Relaxed point defects in Fe5Sn (P-3m1)

Each is one defect in a periodic cell, named by the atoms that it adds and removes. Nearby atoms may have rearranged, and its site needn't be the most stable one. Unless it was free, the lattice is the bulk crystal's, which may come from another functional.

One Fe vacancy (Fe59Sn12, net moment 156.3 μB), relaxed in r2SCAN:
71
Lattice="8.3514 0 -5.2219 -4.1757 7.2325 -5.2219 4.1757 7.2325 5.2219" pbc="T T T"
Fe 4.182 7.233 -10.42
Sn 6.257 3.64 -7.821
Sn 4.176 7.455 -7.775
Sn 6.07 10.738 -7.775
Fe 2.13 6.063 -6.762
Fe 6.23 6.07 -6.781
Fe 4.186 4.812 -6.101
Fe 2.114 8.447 -6.11
Fe 6.242 8.456 -6.11
Fe 6.261 3.61 -5.198
Fe 0.023 7.232 -5.238
Fe 4.18 7.169 -5.197
Fe 6.317 10.884 -5.197
Fe 8.351 2.411 -4.402
Fe 4.176 9.643 -4.413
Fe 4.17 2.396 -4.335
Fe -2.073 6.03 -4.335
Fe 2.112 6.006 -4.317
Fe 6.267 6.028 -4.333
Fe -0.001 9.64 -4.333
Fe 8.358 9.675 -4.317
Fe 6.261 13.262 -4.333
Fe 6.235 1.188 -3.741
Fe 0.014 4.816 -3.683
Fe 8.35 4.855 -3.741
Fe -2.058 8.422 -3.741
Fe 2.119 8.439 -3.706
Fe 6.248 8.464 -3.706
Fe 4.161 12.027 -3.706
Fe 4.243 4.782 -3.64
Fe 8.352 12.132 -3.64
Sn 6.456 3.504 -2.553
Sn 2.111 3.61 -2.599
Sn 0.012 7.24 -2.626
Sn 4.194 7.217 -2.598
Sn 8.339 7.239 -2.626
Sn 2.065 10.841 -2.598
Sn 6.268 10.872 -2.598
Fe 0 2.411 -1.566
Fe 4.23 2.419 -1.559
Fe 10.419 5.977 -1.559
Fe 2.087 6.031 -1.548
Fe 6.274 5.972 -1.54
Fe 4.176 9.643 -1.541
Fe 8.349 9.641 -1.548
Fe -0.053 9.662 -1.54
Fe 2.091 13.259 -1.548
Fe 2.105 1.202 -0.927
Fe -0.006 4.838 -0.927
Fe 4.162 4.818 -0.879
Fe 8.346 4.794 -0.888
Fe 2.081 8.447 -0.9
Fe 6.259 8.428 -0.9
Fe 10.428 8.425 -0.927
Fe 0.003 12.068 -0.879
Fe 4.187 12.055 -0.9
Fe 2.084 3.622 0.024
Fe 6.206 3.645 0.025
Fe 4.165 7.235 0.007
Fe 8.339 7.213 -0.016
Fe -0.011 7.253 -0.016
Fe 6.267 10.838 0.007
Fe 2.095 10.857 0.007
Fe 2.078 6.039 0.887
Fe 6.233 6.017 0.905
Fe 4.176 9.643 0.888
Fe 6.251 8.428 1.538
Fe 2.085 8.453 1.538
Fe 4.108 4.783 1.582
Sn 4.158 7.215 2.623
Sn 8.352 7.219 2.596
